Relaxed surfaces of SBi4Te5 (R-3m)

Miller indices refer to the conventional cell with roughly a = 4.3 Å, c = 61.7 Å. A slab's termination, or an adsorbate's site, needn't be the most stable one. Unless it was free, the lattice is the bulk crystal's, which may come from another functional.

A (1 0 -1 16) slab (16 Bi, 4 S and 20 Te atoms), relaxed in r2SCAN+rVV10:
40
Lattice="4.3266 0 0 0 28.7942 0 0 0 24.2607" pbc="T T F"
Te 0 11.22 7.293
Te 0 25.386 7.554
Bi 2.163 9.004 7.854
Te 0 6.71 7.955
Bi 2.163 23.166 8.038
S 0 21.272 8.315
Bi 2.163 4.058 8.633
Te 0 16.871 8.622
Bi 2.163 18.847 8.558
Te 0 2.081 8.741
Te 2.163 14.038 10.034
Bi 0 11.968 10.113
Te 2.163 28.013 10.092
Bi 0 25.973 10.386
S 2.163 23.623 10.569
Te 2.163 9.426 10.741
Bi 0 6.957 11.036
Bi 0 21.536 11.027
Te 2.163 4.854 11.49
Te 2.163 19.442 11.467
Te 0 1.93 12.793
Te 0 16.518 12.771
Bi 2.163 14.415 13.225
Bi 2.163 28.63 13.234
Te 0 11.946 13.52
S 0 26.543 13.691
Bi 2.163 24.194 13.875
Bi 2.163 9.404 14.148
Te 0 7.334 14.227
Te 0 22.153 14.168
Te 2.163 19.291 15.519
Te 2.163 4.501 15.639
Bi 0 17.314 15.627
Bi 0 2.525 15.703
S 2.163 0.1 15.946
Bi 0 27 16.223
Te 2.163 14.662 16.306
Bi 0 12.368 16.406
Te 2.163 24.78 16.707
Te 2.163 10.152 16.968

A (2 1 -3 10) slab (48 Bi, 12 S and 60 Te atoms), relaxed in r2SCAN+rVV10:
120
Lattice="11.4471 0 0 1.6353 21.2614 0 0 0 29.9592" pbc="T T F"
Te 8.963 4.688 7.25
Te 2.52 8.661 7.194
Te 9.771 15.755 7.298
Te 7.497 12.638 7.426
Bi 11.235 6.55 7.459
Bi 5.131 10.895 7.53
Te 6.641 1.568 7.579
Bi 12.095 17.535 7.667
S 3.224 19.391 7.746
Bi 5.845 21.183 7.827
Te 4.818 5.004 8.512
Te 9.797 8.853 8.512
Te 5.702 16.038 8.547
Bi 7.273 6.52 8.696
Bi 1.005 10.705 8.704
Te 3.299 12.817 8.745
Bi 8.13 17.596 8.778
S 10.863 19.443 8.835
Te 2.475 1.999 8.963
Bi 1.794 21.21 8.989
Bi 3.354 7.214 9.763
Te 0.824 5.475 9.986
Te 5.8 9.452 9.989
Bi 4.152 18.093 9.951
Bi 8.249 11.758 10.071
S 6.43 20.083 10.09
Bi 7.389 0.678 10.217
Te 10.753 13.33 10.185
Te 1.668 16.31 10.154
Te 9.775 2.415 10.362
Bi 10.55 7.629 11.392
Te 1.646 9.72 11.395
S 2.342 20.371 11.398
Te 8.148 5.756 11.456
Te 8.981 16.671 11.491
Bi 11.422 18.496 11.538
Bi 4.191 11.797 11.555
Bi 3.31 0.848 11.702
Te 5.705 2.661 11.697
Te 6.568 13.673 11.659
Te 4.064 6.097 12.723
Bi 11.44 12.124 12.796
Bi 10.55 1.142 12.911
Bi 6.492 7.857 12.944
Te 9.006 9.995 12.857
Te 4.965 17.012 12.883
Bi 7.359 18.81 12.934
Te 1.601 2.98 13.038
Te 2.496 13.93 12.99
S 9.907 20.584 12.95
Te 11.394 6.425 14.11
Te 4.877 10.334 14.242
Te 12.309 17.347 14.241
S 5.715 20.947 14.215
Bi 2.472 8.073 14.276
Bi 3.355 19.082 14.282
Bi 6.489 1.425 14.395
Te 8.938 3.256 14.428
Bi 7.353 12.388 14.357
Te 9.83 14.213 14.393
Te 8.232 17.691 15.531
Te 7.341 6.734 15.566
Bi 9.818 8.559 15.602
Bi 10.681 19.522 15.564
S 0.008 0 15.745
Bi 2.368 1.865 15.677
Te 4.861 3.6 15.719
Te 0.846 10.613 15.718
Bi 3.251 12.874 15.683
Te 5.777 14.522 15.849
Te 4.122 17.967 16.921
S 7.263 0.363 17.009
Bi 9.812 2.137 17.025
Te 3.227 7.017 16.97
Bi 10.678 13.09 17.015
Bi 6.621 19.805 17.048
Te 0.759 3.935 17.076
Te 8.165 10.952 17.102
Bi 5.73 8.823 17.163
Te 1.66 14.85 17.237
Te 10.603 7.274 18.3
Te 11.466 18.286 18.263
Bi 2.414 20.099 18.257
Bi 5.749 2.451 18.422
Bi 1.533 9.15 18.404
Te 8.19 4.276 18.469
Te 9.023 15.191 18.503
S 3.382 0.576 18.561
Te 4.078 11.227 18.564
Bi 6.621 13.318 18.567
Te 7.395 18.532 19.597
Bi 9.782 20.269 19.742
Te 4.056 4.637 19.805
Te 6.417 7.617 19.774
S 10.74 0.864 19.869
Bi 8.921 9.189 19.888
Bi 1.572 2.854 20.008
Te 11.371 11.495 19.97
Te 4.899 15.472 19.973
Bi 2.369 13.733 20.196
Te 3.249 18.948 20.996
Bi 5.564 20.998 20.97
S 6.307 1.504 21.124
Bi 9.041 3.351 21.181
Te 2.424 8.13 21.214
Bi 4.719 10.242 21.255
Bi 9.897 14.427 21.263
Te 11.468 4.909 21.412
Te 7.373 12.094 21.448
Te 12.353 15.943 21.447
Bi 12.96 21.026 22.132
S 2.499 1.556 22.213
Bi 5.076 3.412 22.293
Bi 12.04 10.052 22.429
Te 10.53 19.379 22.38
Te 9.673 8.309 22.533
Bi 5.935 14.397 22.501
Te 7.399 5.192 22.661
Te 8.207 16.259 22.71
Te 3.204 12.286 22.766

A (10-17) slab (32 Bi, 8 S and 40 Te atoms), relaxed in r2SCAN+rVV10:
80
Lattice="8.6532 0 0 -2.1633 22.4989 0 0 0 28.2699" pbc="T T F"
S 0.002 0.129 7.637
Te 2.154 7.313 8.007
Te 6.503 7.311 8.009
Bi 1.998 1.896 8.098
Bi 6.656 1.894 8.096
Te -0.001 4.069 8.172
Te 4.329 4.176 8.283
Bi 0.003 9.239 8.507
Bi 4.329 9.224 8.495
Te 2.166 11.951 8.8
Te 6.49 11.955 8.799
Bi 0.003 14.121 9.51
Bi 4.328 14.121 9.514
Te 0.019 19.599 9.745
Te 4.308 19.601 9.741
Te 2.168 16.402 9.795
Te 6.49 16.4 9.785
Bi 6.491 21.547 10.176
Bi 2.164 21.48 10.289
S 2.109 1.499 10.64
S 6.545 1.499 10.638
Bi 4.328 3.545 11.097
Bi 0 3.486 11.312
Te 4.327 8.971 11.434
Te 0.001 8.976 11.46
Te 2.159 5.64 11.605
Te 6.495 5.64 11.606
Bi 2.166 11.098 11.792
Bi 6.487 11.099 11.791
Te 0.002 13.5 12.372
Te 4.329 13.501 12.379
Bi 2.165 16.066 12.697
Bi 6.489 16.068 12.691
Te 2.164 21.225 13.266
Te -0.001 18.022 13.398
Te 4.33 18.022 13.4
Te 6.488 21.214 13.358
Bi 2.109 0.779 13.759
Bi 6.543 0.781 13.757
S 0.003 2.877 13.997
S 4.324 2.947 14.273
Bi 2.217 5.046 14.511
Bi 6.437 5.043 14.512
Te 4.329 7.109 14.912
Te 2.165 10.301 14.872
Te 6.486 10.301 14.869
Te 0 7.098 15.004
Bi -0.001 12.257 15.573
Bi 4.327 12.255 15.578
Te 2.162 14.823 15.898
Te 6.488 14.822 15.891
Bi -0.003 17.225 16.478
Bi 4.329 17.224 16.479
Te 2.167 0.184 16.665
Te 6.484 0.184 16.663
Te 2.163 19.347 16.81
Te 6.489 19.352 16.836
Bi 4.326 2.339 16.958
Bi -0.001 2.279 17.173
S 2.218 4.325 17.63
S 6.435 4.325 17.632
Bi -0.001 6.843 17.981
Bi 4.325 6.776 18.094
Te 2.144 8.724 18.525
Te 6.508 8.722 18.529
Te -0.005 11.921 18.475
Te 4.327 11.923 18.485
Bi 2.161 14.202 18.76
Bi 6.488 14.202 18.756
Te -0.002 16.372 19.47
Te 4.326 16.368 19.471
Bi 2.161 19.084 19.763
Bi 6.488 19.099 19.775
Te -0.003 1.648 19.986
Te 4.327 1.755 20.097
Bi 2.329 3.928 20.172
Bi 6.324 3.93 20.174
Te 0.009 21.01 20.262
Te 4.313 21.012 20.26
S 4.324 5.695 20.633

A (1 2 -3 14) slab (36 Bi, 9 S and 45 Te atoms), relaxed in r2SCAN+rVV10 with the first 42 atoms held:
90
Lattice="11.4471 0 0 0 21.7587 0 0 0 29.3751" pbc="T T F"
Te 8.176 8.729 11.989
S 2.453 19.608 11.989
Bi 1.635 6.464 12.258
Bi 7.359 17.7 12.372
Te 0 1.278 12.587
Te 6.541 4.514 12.627
Te 5.724 12.513 12.7
Te 0.818 15.749 12.741
Bi 4.906 21.086 12.955
Bi 10.629 10.563 13.069
Te 4.088 8.298 13.338
S 9.812 19.178 13.338
Bi 8.994 6.034 13.607
Bi 3.271 17.27 13.721
Te 7.359 0.848 13.936
Te 2.453 4.084 13.976
Te 1.635 12.083 14.049
Te 8.176 15.319 14.09
Bi 0.818 20.655 14.305
Bi 6.541 10.132 14.418
Te 0 7.868 14.688
S 5.724 18.748 14.688
Bi 4.906 5.604 14.957
Bi 10.629 16.84 15.07
Te 3.271 0.418 15.285
Te 9.812 3.654 15.326
Te 8.994 11.653 15.399
Te 4.088 14.888 15.439
Bi 8.176 20.225 15.654
Bi 2.453 9.702 15.768
Te 7.359 7.438 16.037
S 1.635 18.317 16.037
Bi 0.818 5.174 16.306
Bi 6.541 16.41 16.42
Te 10.629 21.747 16.635
Te 5.724 3.223 16.675
Te 4.906 11.223 16.748
Te 0 14.458 16.788
Bi 4.088 19.795 17.003
Bi 9.812 9.272 17.117
Te 3.271 7.008 17.386
S 8.994 17.887 17.386
Te 11.417 6.194 7.181
Te 5.733 17.386 7.365
Bi 2.258 7.624 8.322
Te 7.282 5.699 8.476
Bi 8.036 18.787 8.537
Te 1.668 16.951 8.597
Te 4.949 9.555 9.218
Bi 9.707 7.038 9.328
Bi 4.056 18.31 9.492
S 10.579 20.336 9.577
Te 3.248 5.347 9.911
Te 9.001 16.465 10.103
Te 0.849 9.076 10.423
S 6.809 19.892 10.494
Bi 7.491 11.304 10.636
Bi 1.788 21.745 10.584
Bi 5.778 6.892 10.665
Bi 0.084 18.031 10.799
Te 4.18 1.543 11.181
Te 10.623 4.963 11.257
Te 9.932 12.773 11.277
Te 4.904 16.192 11.4
Bi 3.422 10.564 11.533
Bi 9.179 21.155 11.618
Bi 8.025 5.172 17.842
Bi 2.269 16.34 17.757
Te 6.543 21.303 17.975
Te 1.515 2.964 18.099
Te 0.824 10.773 18.119
Te 7.268 14.193 18.194
Bi 11.363 19.464 18.576
Bi 3.956 4.433 18.739
Bi 5.67 8.845 18.71
Bi 9.659 15.751 18.791
S 4.638 17.603 18.881
Te 10.598 6.661 18.952
Te 2.446 21.03 19.272
Te 8.199 10.39 19.464
S 0.869 17.159 19.798
Bi 7.391 19.185 19.883
Bi 1.74 8.699 20.047
Te 6.498 6.181 20.157
Bi 3.411 18.708 20.838
Te 9.779 20.544 20.778
Te 4.165 10.037 20.899
Bi 9.189 8.112 21.053
Te 5.714 20.109 22.01
Te 0.031 9.542 22.194

A (1 2 -3 14) slab (52 Bi, 13 S and 65 Te atoms), relaxed in r2SCAN+rVV10 with the first 42 atoms held:
130
Lattice="11.4471 0 0 0 21.7587 0 0 0 34.7723" pbc="T T F"
Te 0 7.868 14.688
S 5.724 18.748 14.688
Bi 4.906 5.604 14.957
Bi 10.629 16.84 15.07
Te 3.271 0.418 15.285
Te 9.812 3.654 15.326
Te 8.994 11.653 15.399
Te 4.088 14.888 15.439
Bi 8.176 20.225 15.654
Bi 2.453 9.702 15.768
Te 7.359 7.438 16.037
S 1.635 18.317 16.037
Bi 0.818 5.174 16.306
Bi 6.541 16.41 16.42
Te 10.629 21.747 16.635
Te 5.724 3.223 16.675
Te 4.906 11.223 16.748
Te 0 14.458 16.788
Bi 4.088 19.795 17.003
Bi 9.812 9.272 17.117
Te 3.271 7.008 17.386
S 8.994 17.887 17.386
Bi 8.176 4.744 17.655
Bi 2.453 15.979 17.769
Te 1.635 2.793 18.024
Te 6.541 21.316 17.984
Te 0.818 10.792 18.097
Te 7.359 14.028 18.138
Bi 0 19.365 18.353
Bi 5.724 8.842 18.466
Te 10.629 6.578 18.735
S 4.906 17.457 18.735
Bi 4.088 4.314 19.005
Bi 9.812 15.549 19.118
Te 2.453 20.886 19.333
Te 8.994 2.363 19.374
Te 8.176 10.362 19.446
Te 3.271 13.598 19.487
Bi 7.359 18.935 19.702
Bi 1.635 8.412 19.816
Te 6.541 6.148 20.085
S 0.818 17.027 20.085
Te 11.398 6.153 7.178
Te 5.674 17.442 7.422
Bi 2.226 7.647 8.276
Te 7.245 5.732 8.441
Te 1.62 17.043 8.614
Bi 7.988 18.805 8.602
Te 4.961 9.589 9.11
Bi 9.68 7.014 9.307
Bi 4.012 18.327 9.577
S 10.579 20.356 9.616
Te 3.244 5.42 9.895
Te 8.963 16.463 10.108
Te 0.793 9.09 10.369
Bi 7.555 11.333 10.52
Bi 1.742 0.094 10.584
Bi 5.77 7.016 10.613
S 6.786 19.873 10.601
Bi 0.035 18.075 10.845
Te 4.18 1.63 11.206
Te 10.59 4.926 11.252
Te 9.947 12.883 11.286
Bi 3.41 10.586 11.437
Te 4.843 16.13 11.426
Bi 9.135 21.265 11.605
Te 8.216 8.845 11.919
S 2.314 19.735 11.947
Bi 1.544 6.536 12.217
Bi 7.294 17.619 12.422
Te 6.496 4.591 12.595
Te 5.75 12.385 12.577
Te 0.052 1.271 12.692
Te 0.819 15.697 12.818
Bi 4.972 21.246 12.994
Bi 10.724 10.76 13.105
S 9.715 19.301 13.238
Te 4.066 8.373 13.259
Bi 8.951 5.95 13.609
Bi 3.227 17.187 13.77
Te 2.444 4.147 13.947
Te 7.337 0.88 14.049
Te 1.763 12.055 14.014
Te 8.199 15.266 14.143
Bi 6.562 10.106 14.428
Bi 0.839 20.644 14.372
Bi 11.426 3.91 20.344
Bi 5.702 15.13 20.4
Te 9.789 20.508 20.629
Te 10.652 13.136 20.723
Te 4.778 1.961 20.758
Te 4.097 9.869 20.825
Bi 3.315 18.588 21.002
Bi 9.037 8.066 21.163
Te 2.476 5.643 21.513
S 8.273 16.474 21.535
Bi 7.264 3.256 21.667
Bi 1.569 14.529 21.778
Te 5.722 20.077 21.954
Te 6.489 12.745 22.081
Te 0.791 1.631 22.196
Te 0.045 9.425 22.177
Bi 10.694 18.156 22.35
Bi 4.997 7.48 22.556
S 4.228 16.039 22.825
Te 9.772 5.171 22.853
Bi 8.853 14.509 23.167
Bi 3.132 3.43 23.335
Te 1.698 19.645 23.346
Te 8.042 1.133 23.486
Te 7.398 9.09 23.52
Te 2.362 12.385 23.567
Bi 6.507 17.7 23.928
Bi 0.771 7 24.159
Bi 4.799 13.922 24.189
S 11.202 15.902 24.172
Bi 10.433 2.683 24.252
Te 5.749 4.926 24.404
Te 9.025 19.312 24.664
Te 3.298 8.596 24.878
S 7.41 15.418 25.156
Bi 2.529 17.447 25.196
Bi 8.308 7.002 25.465
Te 1.581 4.426 25.662
Bi 10 16.969 26.17
Te 4.921 18.731 26.159
Te 10.743 8.284 26.331
Bi 4.315 6.369 26.496
Te 0.867 18.333 27.35
Te 6.591 7.862 27.594

A (1 1 -2 15) slab (48 Bi, 12 S and 60 Te atoms), relaxed in r2SCAN+rVV10:
120
Lattice="14.9877 0 0 -1.249 23.3829 0 0 0 25.9676" pbc="T T F"
Bi 0.196 11.162 7.37
Bi 7.704 11.27 7.429
Te 1.182 16.534 7.531
Te 8.486 16.499 7.525
S 10.052 20.438 7.584
Te 1.212 8.501 7.93
Te 8.656 8.584 7.938
Te 2.594 12.629 7.899
Te 10.129 12.688 7.989
Bi 10.857 18.076 8.343
Te -0.134 3.862 8.352
Te 7.332 3.903 8.372
Bi 12.467 21.872 8.377
Bi 5.165 21.857 8.479
Bi 3.532 17.769 8.62
Te 1.288 0.099 8.898
Te 8.708 0.118 8.921
Bi 3.686 10.122 9.04
Bi 11.193 10.15 9.06
S 13.525 19.687 9.179
Bi 2.309 5.197 9.276
Bi 9.774 5.235 9.28
S 6.149 19.639 9.271
Te 12.543 15.283 9.395
Te 5.011 15.313 9.534
Bi 8.724 21.018 9.879
Te 12.503 7.24 10.033
Te 5.004 7.261 10.042
Te 6.297 11.631 9.996
Te 13.835 11.601 9.955
Bi 1.063 21.076 9.981
Te 11.115 2.793 10.246
Bi -0.022 16.746 10.21
Bi 7.583 16.809 10.237
Te 3.656 2.762 10.255
S 10.083 18.365 10.827
Bi 13.64 4.28 10.922
Bi 0.002 8.947 10.861
Bi 7.486 8.963 10.894
Bi 6.13 4.295 10.951
S 2.651 18.293 10.984
Te 3.669 22.44 10.979
Te 11.183 22.505 10.966
Te 1.331 14.329 11.308
Te 8.789 14.308 11.329
Te 2.571 10.567 11.715
Te 10.079 10.559 11.739
Te 1.289 6.119 11.852
Te 8.777 6.157 11.867
Bi 12.441 19.861 11.888
Bi 11.376 15.747 12.039
Bi 5.073 19.92 11.981
Bi 3.807 15.853 12.204
Te -0.091 1.827 12.28
Te 7.372 1.841 12.31
Te -0.057 21.456 12.705
Bi 3.899 8.046 12.765
Bi 11.413 8.032 12.753
Te 7.471 21.506 12.807
S 13.744 17.387 12.912
S 6.24 17.37 13.055
Bi 2.346 3.329 13.203
Bi 9.82 3.342 13.215
Te 12.512 13.252 13.16
Te 5.053 13.302 13.263
Te 6.336 9.547 13.687
Te 13.861 9.533 13.658
Bi 1.189 18.905 13.764
Bi 8.608 19.011 13.929
Bi -0.077 14.838 13.986
Te 12.455 5.218 14.101
Te 4.956 5.256 14.116
Bi 7.543 14.897 14.08
Te 11.154 0.816 14.228
Te 3.674 0.808 14.252
Te 11.195 20.45 14.639
Te 3.665 20.428 14.66
Bi 0.115 7.079 15.017
Bi 7.592 7.094 15.046
Te 1.327 12.317 14.989
Te 8.801 12.253 15.001
S 2.345 16.465 14.983
Bi 6.243 2.428 15.107
Bi 13.746 2.412 15.073
S 9.9 16.392 15.14
Te 2.589 8.612 15.713
Te 10.118 8.582 15.722
Bi 12.401 17.948 15.731
Bi 5.018 18.011 15.757
Te 1.24 4.113 15.926
Te 8.729 4.135 15.934
Bi 3.932 13.681 15.986
Te 13.687 23.127 15.971
Te 6.149 23.156 16.012
Bi 11.26 13.739 16.088
Te -0.015 19.445 16.433
Te 7.441 19.474 16.572
Bi 11.458 6.14 16.688
Bi 3.936 6.178 16.691
S 13.835 15.118 16.696
S 6.459 15.07 16.789
Bi 10.04 1.224 16.908
Bi 2.559 1.253 16.927
Te 12.524 11.257 17.047
Te 4.957 11.275 17.069
Bi 1.464 16.988 17.347
Bi -0.169 12.9 17.489
Te 6.379 7.512 17.616
Te 13.9 7.472 17.596
Bi 7.517 12.885 17.591
Bi 9.127 16.682 17.624
Te 12.576 2.791 18.029
Te 5.032 2.873 18.037
Te 9.855 22.069 17.978
Te 2.402 22.128 18.068
S 9.932 14.319 18.384
Te 3.814 18.223 18.437
Te 11.498 18.258 18.442
Bi 13.529 0.105 18.538
Bi 6.048 0.212 18.597

A (12-32) slab (32 Bi, 8 S and 40 Te atoms), relaxed in r2SCAN+rVV10 with the first 32 atoms held:
80
Lattice="11.4471 0 0 -4.9059 20.7522 0 0 0 26.5973" pbc="T T F"
Te 8.176 10.183 11.177
S 5.724 20.559 11.177
Te -0.818 6.344 11.474
Te -3.271 17.092 11.491
Bi 1.635 1.485 11.726
Bi -0.818 12.235 11.743
Bi 1.635 8.067 12.025
Bi -0.818 18.816 12.042
Te 4.088 3.209 12.277
Te 1.635 13.958 12.294
Te 4.088 10.118 12.591
S 1.635 20.494 12.591
Te 6.541 6.279 12.889
Te 4.088 17.028 12.906
Bi 8.994 1.42 13.14
Bi 6.541 12.17 13.157
Bi 8.994 8.002 13.44
Bi 6.541 18.752 13.457
Te 0 3.144 13.691
Te -2.453 13.893 13.708
Te 0 10.054 14.006
S -2.453 20.43 14.006
Te 2.453 6.215 14.304
Te 0 16.964 14.321
Bi 4.906 1.356 14.555
Bi 2.453 12.106 14.572
Bi 4.906 7.938 14.855
Bi 2.453 18.687 14.872
Te 7.359 3.08 15.106
Te 4.906 13.829 15.123
Te 7.359 9.99 15.421
S 4.906 20.366 15.421
Te -0.084 6.475 7.162
Te -2.446 17.283 7.233
Bi 2.233 8.147 7.893
Bi -0.107 18.918 8.024
Te 4.918 10.226 8.274
Te 7.242 6.34 8.516
Te 4.93 17.179 8.514
S 2.407 20.646 8.651
Bi -1.755 7.824 9.06
Bi 7.508 12.212 9.136
Bi -4.102 18.671 9.106
Bi 9.973 1.465 9.256
Te 0.935 3.111 9.437
Te 0.79 10.09 9.502
Te -1.535 13.864 9.454
S -1.348 20.483 9.613
Te 3.23 6.368 10.02
Te 0.818 17.054 10.128
Bi 5.743 8.051 10.343
Bi 3.356 11.799 10.28
Bi 5.893 1.219 10.448
Bi 3.336 18.734 10.417
Te 5.728 13.854 10.807
Te 8.261 3.234 10.908
Te 7.274 16.938 15.689
Te 9.808 6.318 15.79
Bi -1.805 18.953 16.149
Bi 0.753 1.439 16.18
Bi 0.733 8.374 16.318
Bi -1.655 12.121 16.254
Te 3.27 3.118 16.469
Te 0.858 13.804 16.577
S 0.53 20.442 16.984
Te 5.623 6.309 17.143
Te 3.298 10.082 17.095
Te 3.153 17.061 17.161
Bi 5.562 18.707 17.341
Bi 8.19 1.501 17.492
Bi 8.027 7.96 17.461
Bi 5.843 12.349 17.538
S -3.225 20.278 17.946
Te 10.606 2.994 18.084
Te -3.154 13.832 18.081
Te -0.83 9.946 18.323
Bi 4.196 1.255 18.573
Bi 1.855 12.025 18.705
Te 6.535 2.889 19.364
Te 4.172 13.698 19.436

A (12-38) slab (32 Bi, 8 S and 40 Te atoms), relaxed in r2SCAN+rVV10 with the first 36 atoms held:
80
Lattice="11.4471 0 0 3.2706 21.0719 0 0 0 27.4405" pbc="T T F"
Te 10.629 5.676 11.41
Te 12.265 16.579 11.477
Te 8.176 9.521 11.63
S 9.812 20.057 11.63
Te 4.088 2.462 11.784
Te 5.724 13.365 11.851
Bi 1.635 7.31 12.187
Bi 3.271 18.214 12.254
Bi 8.994 0.574 12.4
Bi 10.629 11.478 12.467
Te 6.541 5.422 12.803
Te 8.176 16.325 12.87
Te 4.088 9.267 13.024
S 5.724 19.803 13.024
Te 11.447 2.208 13.177
Te 13.082 13.111 13.244
Bi 8.994 7.056 13.581
Bi 10.629 17.96 13.648
Bi 4.906 0.32 13.793
Bi 6.541 11.224 13.86
Te 2.453 5.169 14.196
Te 4.088 16.072 14.263
Te 11.447 9.013 14.417
S 13.082 19.549 14.417
Te 7.359 1.954 14.571
Te 8.994 12.857 14.637
Bi 4.906 6.802 14.974
Bi 6.541 17.706 15.041
Bi 0.818 0.066 15.186
Bi 2.453 10.97 15.253
Te 9.812 4.915 15.59
Te 11.447 15.818 15.657
Te 7.359 8.759 15.81
S 8.994 19.295 15.81
Te 3.271 1.701 15.964
Te 4.906 12.604 16.031
Te 11.414 6.378 7.195
Te 13.095 17.271 7.324
Bi 2.25 7.993 8.105
Bi 3.947 18.855 8.276
Te 7.269 6.109 8.479
Te 9.019 17.055 8.545
Te 4.954 9.997 8.792
S 6.504 20.479 9.148
Bi 9.715 7.484 9.217
Bi 11.431 18.458 9.317
Bi 5.86 0.916 9.964
Te 3.242 5.934 9.952
Te 12.274 9.686 9.991
Bi 7.472 11.901 9.962
Te 4.901 16.741 10.105
S 14.156 20.183 10.064
Te 8.273 2.515 10.373
Te 9.931 13.422 10.43
Bi 5.774 7.531 10.536
Bi 7.435 18.347 10.635
Bi 3.396 11.283 10.973
Bi 1.795 0.467 11.083
Bi 13.74 17.813 16.358
Bi 12.14 6.996 16.467
Bi 11.37 21.005 16.806
Bi 9.761 10.748 16.904
Te 5.604 4.858 17.011
Te 7.262 15.765 17.067
Te 10.635 1.539 17.336
Te 3.261 8.594 17.449
S 4.65 19.169 17.377
Bi 8.063 6.379 17.479
Te 12.293 12.346 17.488
Bi 9.675 17.364 17.476
Bi 7.375 20.894 18.123
Bi 5.82 10.796 18.224
S 12.302 18.872 18.292
Te 10.581 8.283 18.648
Te 6.517 1.225 18.896
Te 8.266 12.171 18.962
Bi 3.412 20.496 19.165
Bi 1.839 10.287 19.335
Te 2.44 1.009 20.117
Te 4.121 11.902 20.245

A (12-38) slab (48 Bi, 12 S and 60 Te atoms), relaxed in r2SCAN+rVV10 with the first 36 atoms held:
120
Lattice="11.4471 0 0 3.2706 21.0719 0 0 0 33.0136" pbc="T T F"
Te 2.453 5.169 14.196
Te 4.088 16.072 14.263
Te 11.447 9.013 14.417
S 13.082 19.549 14.417
Te 7.359 1.954 14.571
Te 8.994 12.857 14.637
Bi 4.906 6.802 14.974
Bi 6.541 17.706 15.041
Bi 0.818 0.066 15.186
Bi 2.453 10.97 15.253
Te 9.812 4.915 15.59
Te 11.447 15.818 15.657
Te 7.359 8.759 15.81
S 8.994 19.295 15.81
Te 3.271 1.701 15.964
Te 4.906 12.604 16.031
Bi 12.265 6.548 16.367
Bi 13.9 17.452 16.434
Bi 9.812 10.716 16.647
Bi 11.447 20.884 16.58
Te 5.724 4.661 16.983
Te 7.359 15.564 17.05
Te 3.271 8.505 17.203
S 4.906 19.041 17.203
Te 10.629 1.447 17.357
Te 12.265 12.35 17.424
Bi 8.176 6.294 17.76
Bi 9.812 17.198 17.827
Bi 5.724 10.463 18.04
Bi 7.359 20.631 17.973
Te 1.635 4.407 18.376
Te 3.271 15.31 18.443
Te 10.629 8.252 18.597
S 12.265 18.788 18.597
Te 6.541 1.193 18.75
Te 8.176 12.096 18.817
Te 11.393 6.297 7.209
Te 13.026 17.342 7.362
Bi 2.212 7.944 8.095
Te 7.214 6.135 8.445
Bi 3.885 18.864 8.354
Te 8.946 17.16 8.547
Te 4.943 9.991 8.669
Bi 9.688 7.42 9.218
S 6.485 20.521 9.184
Bi 11.369 18.471 9.404
Bi 7.561 11.933 9.845
Bi 5.848 1.07 9.964
Te 3.251 5.955 9.982
Te 12.23 9.62 10.007
Te 4.87 16.742 10.142
S 14.123 20.182 10.188
Te 8.264 2.684 10.416
Te 9.914 13.59 10.431
Bi 5.764 7.644 10.488
Bi 7.384 18.417 10.681
Bi 3.416 11.279 10.849
Bi 1.785 0.609 11.041
Te 10.599 5.599 11.425
Te 8.219 9.631 11.539
Te 12.208 16.522 11.519
S 9.685 20.2 11.572
Te 5.734 13.21 11.744
Te 4.134 2.483 11.901
Bi 1.527 7.345 12.155
Bi 3.168 18.198 12.286
Bi 9.051 0.745 12.418
Bi 10.709 11.69 12.474
Te 6.497 5.496 12.779
Te 4.066 9.326 12.945
Te 8.163 16.29 12.95
S 5.618 19.933 12.907
Te 13.211 13.081 13.235
Te 11.426 2.255 13.319
Bi 8.956 6.972 13.608
Bi 10.584 17.873 13.711
Bi 4.948 0.305 13.863
Bi 6.582 11.181 13.873
Bi 4.047 6.084 19.14
Bi 5.682 16.959 19.15
Bi 3.316 20.463 19.302
Bi 1.674 10.293 19.406
Te 10.65 15.01 19.695
Te 8.866 4.183 19.779
Te 2.466 0.974 20.064
Te 6.563 7.938 20.068
S 8.282 18.403 20.107
Te 4.132 11.768 20.234
Bi 11.367 5.574 20.54
Bi 13.025 16.52 20.596
Bi 10.732 20.138 20.727
Bi 9.102 9.92 20.858
Te 6.495 14.782 21.113
Te 4.895 4.054 21.269
S 4.215 18.136 21.441
Te 9.869 0.743 21.495
Te 2.41 7.634 21.475
Te 11.478 11.666 21.589
Bi 8.844 16.656 21.973
Bi 7.214 5.985 22.165
Bi 6.516 19.919 22.333
Bi 4.866 9.621 22.526
Te 0.716 3.674 22.583
Te 2.365 14.58 22.598
S 11.224 18.154 22.826
Te 5.759 0.522 22.872
Te 9.846 7.645 23.006
Te 7.379 11.309 23.032
Bi 4.781 16.195 23.049
Bi 3.069 5.332 23.168
Bi 13.978 19.865 23.609
Bi 12.389 9.845 23.796
S 7.415 17.815 23.829
Te 5.686 7.273 24.345
Te 1.683 0.104 24.466
Te 3.415 11.129 24.569
Bi 10.015 19.472 24.659
Bi 8.418 9.321 24.918
Te 12.321 20.995 25.651
Te 10.684 10.968 25.805
